Relaxed structures from a DFT study of the Ga vacancy at the threading edge (a-type) dislocation in GaN (P63mc)

They can include metastable forms and reference structures, such as a clean host or a free molecule. Learned potentials proposed many of the starting structures, and made any amorphous part.

The defect in the perfect supercell (Ga335N336, charge -2, net moment 1 μB), relaxed in r2SCAN:
671
Lattice="17.5099 -19.2996 0 20.6935 19.2996 0 0 0 10.3674" pbc="T T T"
Ga 17.509 -0.921 0
Ga 20.694 -0.921 0
Ga 23.878 -0.92 -0.001
Ga 15.918 1.837 0
Ga 19.101 1.837 0
Ga 22.285 1.837 0
Ga 14.326 4.594 -0.001
Ga 17.51 4.594 0
Ga 20.693 4.594 0
Ga 23.877 4.595 -0.001
Ga 15.918 7.352 -0.001
Ga 19.102 7.352 -0.001
N 15.904 -14.689 1.934
N 19.116 -14.689 1.934
N 22.294 -14.699 1.941
N 11.136 -11.943 1.947
N 14.316 -11.937 1.945
N 17.51 -11.943 1.938
N 20.704 -11.937 1.946
N 23.884 -11.943 1.948
N 9.548 -9.188 1.95
N 12.73 -9.185 1.949
N 15.917 -9.187 1.947
N 19.103 -9.187 1.947
N 22.29 -9.184 1.95
N 7.958 -6.433 1.95
N 6.368 -3.678 1.947
N 9.551 -3.675 1.95
N 31.835 -3.678 1.947
N 1.597 -0.938 1.934
N 4.778 -0.92 1.938
N 7.962 -0.918 1.947
N 30.242 -0.919 1.947
N 33.425 -0.921 1.938
N 36.606 -0.938 1.934
N 3.203 1.844 1.934
N 6.381 1.843 1.946
N 9.558 1.839 1.95
N 28.645 1.839 1.95
N 31.822 1.842 1.945
N 35 1.844 1.934
N 7.966 4.599 1.948
N 30.238 4.598 1.948
N 33.42 4.6 1.941
N 15.916 12.86 1.95
N 19.101 12.859 1.948
N 22.285 12.859 1.948
N 25.47 12.86 1.949
N 17.506 15.61 1.946
N 20.693 15.614 1.941
N 23.88 15.61 1.945
N 25.472 -9.187 1.951
N 11.141 -6.43 1.95
N 14.326 -6.431 1.95
N 17.51 -6.432 1.95
N 20.694 -6.431 1.951
N 23.879 -6.43 1.952
N 27.062 -6.432 1.952
N 30.245 -6.434 1.951
N 12.735 -3.675 1.951
N 15.918 -3.676 1.952
N 19.102 -3.676 1.952
N 22.285 -3.676 1.953
N 25.469 -3.675 1.952
N 28.652 -3.676 1.95
N 11.145 -0.919 1.951
N 14.327 -0.919 1.953
N 17.51 -0.92 1.953
N 20.693 -0.92 1.953
N 23.876 -0.919 1.953
N 27.059 -0.919 1.951
N 12.738 1.838 1.952
N 15.92 1.837 1.953
N 19.101 1.837 1.954
N 22.283 1.837 1.953
N 25.465 1.838 1.952
N 11.147 4.596 1.951
N 14.328 4.594 1.953
N 17.51 4.593 1.954
N 20.692 4.593 1.953
N 23.875 4.594 1.953
N 27.056 4.595 1.951
N 15.919 7.35 1.953
N 19.101 7.349 1.953
N 22.284 7.349 1.952
N 9.555 7.354 1.951
N 12.737 7.351 1.952
N 25.466 7.351 1.952
N 28.648 7.353 1.95
N 11.145 10.11 1.952
N 14.326 10.106 1.952
N 17.509 10.105 1.951
N 20.693 10.104 1.951
N 23.876 10.105 1.951
N 27.059 10.107 1.951
N 17.51 -17.461 2.17
Ga 17.51 -15.585 2.542
Ga 1.624 0.901 2.542
Ga 36.579 0.901 2.542
Ga 14.332 -15.626 2.569
Ga 20.688 -15.626 2.57
Ga 12.736 -12.87 2.582
Ga 15.914 -12.868 2.572
Ga 19.105 -12.868 2.572
Ga 22.284 -12.87 2.583
Ga 11.142 -10.11 2.587
Ga 14.324 -10.111 2.586
Ga 17.509 -10.119 2.581
Ga 20.695 -10.111 2.586
Ga 23.877 -10.111 2.588
Ga 27.061 -10.109 2.59
Ga 9.549 -7.351 2.588
Ga 12.732 -7.352 2.589
Ga 15.917 -7.357 2.587
Ga 19.101 -7.358 2.588
Ga 22.286 -7.353 2.59
Ga 25.47 -7.352 2.59
Ga 28.655 -7.351 2.59
Ga 4.773 -4.595 2.586
Ga 7.954 -4.592 2.587
Ga 11.139 -4.594 2.589
Ga 14.325 -4.597 2.59
Ga 17.509 -4.599 2.59
Ga 20.694 -4.598 2.591
Ga 23.879 -4.595 2.591
Ga 27.064 -4.594 2.59
Ga 30.249 -4.592 2.588
Ga 3.18 -1.84 2.572
Ga 6.358 -1.833 2.581
Ga 9.545 -1.836 2.587
Ga 12.732 -1.839 2.59
Ga 15.917 -1.84 2.591
Ga 19.101 -1.84 2.592
Ga 22.286 -1.839 2.591
Ga 25.472 -1.838 2.59
Ga 28.658 -1.836 2.588
Ga 31.845 -1.833 2.581
Ga 35.023 -1.84 2.572
Ga 4.775 0.923 2.572
Ga 7.957 0.921 2.586
Ga 11.141 0.919 2.59
Ga 14.326 0.918 2.591
Ga 17.51 0.917 2.592
Ga 20.694 0.918 2.592
Ga 23.878 0.918 2.591
Ga 27.062 0.92 2.59
Ga 30.246 0.921 2.586
Ga 33.428 0.923 2.572
Ga 6.363 3.677 2.583
Ga 9.549 3.676 2.588
Ga 12.733 3.676 2.591
Ga 15.918 3.675 2.592
Ga 19.102 3.675 2.592
Ga 22.286 3.675 2.592
Ga 25.47 3.676 2.59
Ga 28.655 3.677 2.588
Ga 31.84 3.677 2.582
Ga 7.958 6.433 2.587
Ga 11.142 6.433 2.59
Ga 14.326 6.433 2.591
Ga 17.51 6.433 2.592
Ga 20.694 6.433 2.591
Ga 23.877 6.433 2.591
Ga 27.061 6.433 2.589
Ga 30.246 6.433 2.587
Ga 12.735 9.19 2.591
Ga 15.919 9.191 2.591
Ga 19.102 9.191 2.59
Ga 22.285 9.191 2.59
Ga 25.469 9.191 2.589
Ga 28.652 9.19 2.589
Ga 14.328 11.948 2.59
Ga 17.511 11.949 2.588
Ga 20.694 11.949 2.587
Ga 23.876 11.949 2.587
Ga 27.059 11.948 2.589
Ga 15.921 14.705 2.586
Ga 19.104 14.708 2.583
Ga 22.283 14.708 2.582
Ga 20.694 17.468 2.57
N 14.322 -15.62 4.522
N 17.51 -15.612 4.514
N 20.698 -15.62 4.522
N 12.731 -12.864 4.536
N 15.916 -12.859 4.527
N 19.104 -12.859 4.527
N 22.289 -12.863 4.536
N 11.14 -10.107 4.54
N 14.324 -10.105 4.539
N 17.51 -10.107 4.536
N 20.696 -10.105 4.54
N 23.88 -10.107 4.541
N 27.063 -10.108 4.543
N 9.55 -7.351 4.542
N 15.918 -7.351 4.541
N 19.102 -7.351 4.542
N 25.47 -7.351 4.543
N 28.653 -7.352 4.543
N 12.733 -7.349 4.542
N 22.287 -7.349 4.543
N 4.777 -4.599 4.539
N 7.959 -4.595 4.541
N 11.142 -4.594 4.543
N 14.326 -4.594 4.543
N 17.51 -4.595 4.544
N 20.694 -4.594 4.544
N 23.878 -4.594 4.544
N 27.061 -4.594 4.543
N 30.244 -4.596 4.541
N 3.188 -1.843 4.527
N 6.368 -1.838 4.536
N 9.552 -1.837 4.541
N 12.735 -1.838 4.544
N 15.918 -1.838 4.545
N 19.102 -1.838 4.545
N 22.285 -1.838 4.545
N 25.468 -1.838 4.544
N 28.652 -1.838 4.542
N 31.835 -1.839 4.537
N 35.015 -1.843 4.527
N 1.601 0.914 4.514
N 4.782 0.918 4.527
N 7.963 0.92 4.54
N 11.146 0.919 4.543
N 14.328 0.918 4.545
N 17.51 0.918 4.545
N 20.693 0.918 4.545
N 23.875 0.918 4.545
N 27.058 0.919 4.543
N 30.24 0.919 4.539
N 33.421 0.918 4.527
N 36.602 0.914 4.514
N 6.371 3.678 4.536
N 9.554 3.677 4.541
N 12.736 3.676 4.544
N 15.919 3.675 4.545
N 19.102 3.675 4.545
N 22.284 3.675 4.545
N 25.467 3.675 4.544
N 28.649 3.677 4.541
N 31.832 3.678 4.536
N 7.962 6.435 4.541
N 11.145 6.433 4.543
N 14.327 6.432 4.545
N 17.51 6.431 4.545
N 20.693 6.431 4.545
N 23.876 6.432 4.544
N 27.058 6.433 4.543
N 30.241 6.434 4.54
N 12.735 9.189 4.544
N 15.918 9.188 4.544
N 19.101 9.187 4.543
N 22.285 9.187 4.543
N 25.468 9.188 4.543
N 28.651 9.19 4.542
N 14.326 11.945 4.543
N 17.509 11.944 4.541
N 20.693 11.944 4.541
N 23.877 11.944 4.541
N 27.061 11.946 4.542
N 15.916 14.7 4.539
N 19.101 14.7 4.536
N 22.285 14.7 4.536
N 20.693 17.456 4.522
Ga 17.51 -17.461 5.162
Ga 15.922 -14.71 5.17
Ga 19.098 -14.71 5.17
Ga 22.277 -14.709 5.174
Ga 11.147 -11.95 5.178
Ga 14.331 -11.953 5.176
Ga 17.51 -11.957 5.175
Ga 20.689 -11.953 5.176
Ga 23.873 -11.95 5.179
Ga 9.551 -9.191 5.18
Ga 12.735 -9.193 5.179
Ga 15.919 -9.197 5.178
Ga 19.1 -9.197 5.178
Ga 22.284 -9.193 5.18
Ga 25.468 -9.191 5.181
Ga 7.957 -6.431 5.18
Ga 11.141 -6.433 5.181
Ga 14.326 -6.436 5.181
Ga 17.509 -6.438 5.181
Ga 20.692 -6.437 5.181
Ga 23.877 -6.434 5.182
Ga 27.062 -6.432 5.182
Ga 30.247 -6.431 5.181
Ga 6.362 -3.671 5.178
Ga 9.547 -3.674 5.18
Ga 12.732 -3.677 5.182
Ga 15.917 -3.679 5.182
Ga 19.101 -3.679 5.183
Ga 22.286 -3.678 5.183
Ga 25.471 -3.676 5.182
Ga 28.657 -3.674 5.181
Ga 31.841 -3.671 5.178
Ga 1.588 -0.912 5.17
Ga 4.766 -0.913 5.176
Ga 7.952 -0.917 5.178
Ga 11.139 -0.919 5.181
Ga 14.324 -0.921 5.183
Ga 17.509 -0.921 5.184
Ga 20.694 -0.921 5.184
Ga 23.879 -0.92 5.183
Ga 27.065 -0.919 5.181
Ga 30.252 -0.917 5.178
Ga 33.437 -0.913 5.175
Ga 36.615 -0.912 5.17
Ga 3.176 1.839 5.17
Ga 6.359 1.837 5.176
Ga 9.547 1.838 5.18
Ga 12.733 1.837 5.183
Ga 15.917 1.837 5.184
Ga 19.102 1.837 5.184
Ga 22.286 1.837 5.184
Ga 25.471 1.838 5.182
Ga 28.657 1.838 5.18
Ga 31.845 1.837 5.176
Ga 35.027 1.839 5.17
Ga 7.954 4.593 5.179
Ga 11.14 4.594 5.182
Ga 14.325 4.595 5.183
Ga 17.51 4.595 5.184
Ga 20.694 4.595 5.184
Ga 23.878 4.595 5.183
Ga 27.063 4.595 5.181
Ga 30.25 4.594 5.178
Ga 33.437 4.591 5.174
Ga 9.549 7.351 5.181
Ga 12.733 7.352 5.183
Ga 15.918 7.353 5.183
Ga 19.102 7.353 5.183
Ga 22.286 7.353 5.183
Ga 25.47 7.353 5.182
Ga 28.655 7.351 5.18
Ga 11.143 10.11 5.182
Ga 14.327 10.111 5.182
Ga 17.511 10.112 5.182
Ga 20.694 10.112 5.181
Ga 23.877 10.112 5.181
Ga 27.061 10.11 5.181
Ga 15.92 12.87 5.18
Ga 19.103 12.872 5.179
Ga 22.285 12.872 5.179
Ga 25.467 12.87 5.18
Ga 17.513 15.631 5.176
Ga 20.694 15.634 5.174
Ga 23.874 15.631 5.176
N 17.51 -17.461 7.101
N 15.91 -14.703 7.107
N 19.11 -14.703 7.107
N 22.293 -14.699 7.125
N 11.138 -11.944 7.13
N 14.324 -11.944 7.126
N 17.51 -11.949 7.127
N 20.696 -11.944 7.127
N 23.882 -11.943 7.131
N 9.548 -9.188 7.133
N 12.732 -9.187 7.132
N 15.918 -9.189 7.131
N 19.102 -9.189 7.131
N 22.288 -9.187 7.133
N 25.472 -9.188 7.134
N 7.958 -6.432 7.133
N 11.141 -6.431 7.134
N 14.326 -6.432 7.134
N 17.51 -6.433 7.134
N 20.694 -6.432 7.135
N 23.879 -6.431 7.135
N 27.062 -6.432 7.135
N 30.245 -6.433 7.134
N 6.367 -3.676 7.131
N 9.55 -3.675 7.133
N 12.735 -3.676 7.135
N 15.918 -3.676 7.136
N 19.102 -3.676 7.136
N 22.285 -3.676 7.136
N 25.469 -3.675 7.136
N 28.653 -3.676 7.134
N 31.836 -3.676 7.131
N 1.588 -0.926 7.107
N 4.773 -0.917 7.127
N 7.959 -0.919 7.131
N 11.144 -0.919 7.135
N 14.327 -0.919 7.136
N 17.51 -0.92 7.137
N 20.693 -0.92 7.137
N 23.876 -0.92 7.136
N 27.06 -0.919 7.135
N 30.244 -0.919 7.131
N 33.43 -0.918 7.127
N 36.615 -0.926 7.107
N 3.188 1.845 7.107
N 6.371 1.839 7.127
N 9.555 1.839 7.133
N 12.737 1.838 7.136
N 15.919 1.837 7.137
N 19.101 1.837 7.137
N 22.284 1.837 7.137
N 25.466 1.837 7.136
N 28.649 1.838 7.133
N 31.832 1.839 7.127
N 35.015 1.845 7.107
N 7.965 4.597 7.131
N 11.146 4.596 7.135
N 14.328 4.594 7.136
N 17.51 4.593 7.137
N 20.693 4.593 7.137
N 23.875 4.594 7.136
N 27.057 4.595 7.134
N 30.239 4.597 7.131
N 33.42 4.6 7.124
N 19.101 7.349 7.136
N 22.284 7.35 7.136
N 9.554 7.354 7.134
N 12.736 7.352 7.136
N 15.919 7.35 7.136
N 25.467 7.351 7.135
N 28.649 7.353 7.133
N 11.144 10.11 7.135
N 14.326 10.107 7.135
N 17.509 10.106 7.135
N 20.693 10.105 7.134
N 23.876 10.106 7.134
N 27.059 10.108 7.134
N 15.917 12.863 7.133
N 19.101 12.861 7.131
N 22.285 12.861 7.131
N 25.469 12.863 7.132
N 17.509 15.62 7.127
N 20.693 15.615 7.125
N 23.878 15.62 7.127
Ga 14.337 -15.629 7.762
Ga 17.51 -15.647 7.823
Ga 20.683 -15.629 7.762
Ga 12.739 -12.87 7.767
Ga 15.921 -12.888 7.776
Ga 19.099 -12.888 7.776
Ga 22.281 -12.87 7.768
Ga 11.143 -10.111 7.771
Ga 14.327 -10.116 7.77
Ga 17.509 -10.123 7.77
Ga 20.692 -10.117 7.77
Ga 23.876 -10.111 7.772
Ga 27.061 -10.109 7.773
Ga 9.549 -7.351 7.772
Ga 12.733 -7.354 7.772
Ga 15.918 -7.359 7.772
Ga 19.101 -7.359 7.772
Ga 22.286 -7.355 7.773
Ga 25.47 -7.352 7.774
Ga 28.655 -7.35 7.774
Ga 4.769 -4.59 7.77
Ga 7.953 -4.591 7.772
Ga 11.139 -4.594 7.773
Ga 14.325 -4.598 7.774
Ga 17.509 -4.599 7.774
Ga 20.694 -4.598 7.774
Ga 23.879 -4.596 7.774
Ga 27.064 -4.593 7.774
Ga 30.25 -4.591 7.772
Ga 3.166 -1.824 7.776
Ga 6.354 -1.831 7.77
Ga 9.544 -1.836 7.772
Ga 12.731 -1.839 7.774
Ga 15.917 -1.84 7.775
Ga 19.101 -1.841 7.775
Ga 22.286 -1.84 7.775
Ga 25.472 -1.838 7.774
Ga 28.659 -1.835 7.772
Ga 31.849 -1.831 7.77
Ga 35.038 -1.824 7.776
Ga 1.571 0.932 7.823
Ga 4.755 0.928 7.776
Ga 7.951 0.922 7.77
Ga 11.14 0.919 7.773
Ga 14.325 0.918 7.775
Ga 17.509 0.917 7.776
Ga 20.694 0.918 7.776
Ga 23.878 0.918 7.775
Ga 27.064 0.92 7.773
Ga 30.252 0.922 7.77
Ga 33.449 0.928 7.776
Ga 36.633 0.932 7.823
Ga 6.361 3.675 7.768
Ga 9.548 3.676 7.772
Ga 12.733 3.676 7.774
Ga 15.918 3.675 7.775
Ga 19.102 3.675 7.776
Ga 22.286 3.676 7.775
Ga 25.47 3.676 7.774
Ga 28.656 3.676 7.771
Ga 31.842 3.675 7.767
Ga 7.957 6.432 7.771
Ga 11.142 6.433 7.773
Ga 14.326 6.433 7.775
Ga 17.51 6.433 7.775
Ga 20.694 6.433 7.775
Ga 23.877 6.433 7.774
Ga 27.062 6.433 7.773
Ga 30.247 6.432 7.77
Ga 12.735 9.191 7.774
Ga 15.919 9.191 7.774
Ga 19.102 9.191 7.774
Ga 22.285 9.191 7.773
Ga 25.469 9.191 7.773
Ga 28.653 9.19 7.772
Ga 14.329 11.949 7.773
Ga 23.876 11.95 7.771
Ga 27.059 11.949 7.772
Ga 17.511 11.95 7.772
Ga 20.694 11.951 7.771
Ga 15.925 14.71 7.77
Ga 19.103 14.711 7.768
Ga 22.284 14.711 7.768
Ga 20.694 17.474 7.762
N 14.311 -15.614 9.711
N 20.709 -15.614 9.711
N 17.51 -15.461 9.677
N 12.723 -12.859 9.72
N 22.298 -12.858 9.72
N 15.891 -12.832 9.72
N 19.129 -12.832 9.72
N 11.137 -10.105 9.724
N 14.316 -10.092 9.722
N 17.51 -10.103 9.722
N 20.704 -10.092 9.722
N 23.883 -10.104 9.725
N 27.064 -10.107 9.726
N 9.549 -7.35 9.726
N 28.653 -7.352 9.727
N 12.731 -7.345 9.725
N 15.917 -7.349 9.725
N 19.103 -7.349 9.726
N 22.29 -7.344 9.726
N 25.471 -7.349 9.727
N 4.784 -4.612 9.722
N 7.96 -4.596 9.725
N 11.142 -4.592 9.726
N 14.326 -4.593 9.727
N 17.51 -4.594 9.727
N 20.694 -4.593 9.728
N 23.878 -4.592 9.727
N 27.061 -4.594 9.727
N 30.243 -4.597 9.725
N 3.199 -1.878 9.72
N 35.004 -1.878 9.72
N 6.371 -1.84 9.722
N 9.553 -1.837 9.725
N 12.736 -1.838 9.727
N 15.919 -1.838 9.728
N 19.102 -1.838 9.729
N 22.285 -1.838 9.729
N 25.468 -1.837 9.727
N 28.65 -1.838 9.726
N 31.832 -1.841 9.722
N 1.733 0.838 9.677
N 36.471 0.838 9.676
N 4.818 0.926 9.72
N 7.978 0.92 9.722
N 11.151 0.919 9.726
N 14.33 0.918 9.728
N 17.511 0.918 9.729
N 20.692 0.918 9.729
N 23.873 0.918 9.728
N 27.052 0.919 9.726
N 30.225 0.92 9.722
N 33.385 0.925 9.72
N 6.38 3.683 9.72
N 9.558 3.678 9.725
N 12.738 3.676 9.728
N 15.919 3.675 9.729
N 19.101 3.674 9.729
N 22.283 3.674 9.729
N 25.465 3.675 9.727
N 28.645 3.678 9.725
N 31.824 3.682 9.72
N 7.967 6.438 9.724
N 11.146 6.434 9.727
N 14.328 6.432 9.728
N 17.51 6.43 9.729
N 20.693 6.43 9.728
N 23.875 6.431 9.728
N 27.057 6.433 9.726
N 30.237 6.437 9.723
N 12.735 9.188 9.727
N 15.918 9.186 9.727
N 19.101 9.185 9.727
N 22.285 9.185 9.727
N 25.468 9.187 9.726
N 28.65 9.19 9.725
N 14.323 11.94 9.726
N 17.508 11.94 9.725
N 20.693 11.938 9.724
N 23.878 11.94 9.725
N 27.063 11.941 9.725
N 15.909 14.687 9.722
N 19.101 14.69 9.72
N 22.286 14.69 9.72
N 20.693 17.444 9.711
Ga 15.946 -14.73 10.332
Ga 19.074 -14.731 10.333
Ga 17.51 -11.968 10.344
Ga 1.583 -0.882 10.333
Ga 4.757 -0.908 10.344
Ga 33.447 -0.908 10.344
Ga 36.621 -0.881 10.333
Ga 3.147 1.828 10.333
Ga 35.057 1.828 10.332
Ga 22.277 -14.709 10.352
Ga 11.142 -11.948 10.361
Ga 14.321 -11.942 10.356
Ga 20.698 -11.942 10.357
Ga 23.878 -11.948 10.361
Ga 9.55 -9.189 10.363
Ga 12.731 -9.187 10.362
Ga 15.918 -9.197 10.359
Ga 19.101 -9.197 10.36
Ga 22.288 -9.187 10.363
Ga 25.47 -9.19 10.365
Ga 7.957 -6.431 10.363
Ga 11.14 -6.431 10.364
Ga 14.326 -6.436 10.364
Ga 17.509 -6.437 10.364
Ga 20.693 -6.436 10.364
Ga 23.879 -6.432 10.365
Ga 27.063 -6.432 10.365
Ga 30.247 -6.431 10.364
Ga 6.361 -3.672 10.359
Ga 9.547 -3.674 10.363
Ga 12.732 -3.677 10.365
Ga 15.917 -3.679 10.366
Ga 19.101 -3.679 10.366
Ga 22.286 -3.677 10.366
Ga 25.471 -3.675 10.366
Ga 28.657 -3.674 10.364
Ga 31.842 -3.672 10.36
Ga 7.952 -0.916 10.359
Ga 11.14 -0.919 10.364
Ga 14.325 -0.921 10.366
Ga 27.064 -0.918 10.364
Ga 30.251 -0.916 10.36
Ga 6.374 1.84 10.357
Ga 9.554 1.838 10.363
Ga 12.736 1.837 10.366
Ga 25.468 1.838 10.366
Ga 28.649 1.839 10.363
Ga 31.83 1.84 10.357
Ga 7.958 4.596 10.361
Ga 11.142 4.595 10.365
Ga 27.061 4.595 10.365
Ga 30.246 4.596 10.361
Ga 33.437 4.591 10.352
Ga 9.551 7.353 10.364
Ga 12.734 7.352 10.366
Ga 22.285 7.352 10.366
Ga 25.469 7.352 10.365
Ga 28.652 7.352 10.364
Ga 11.144 10.11 10.365
Ga 14.326 10.108 10.366
Ga 17.51 10.109 10.365
Ga 20.694 10.109 10.365
Ga 23.877 10.109 10.364
Ga 27.061 10.108 10.364
Ga 15.917 12.863 10.363
Ga 19.103 12.867 10.361
Ga 22.284 12.867 10.361
Ga 25.47 12.863 10.363
Ga 17.509 15.617 10.357
Ga 20.694 15.633 10.352
Ga 23.879 15.617 10.357
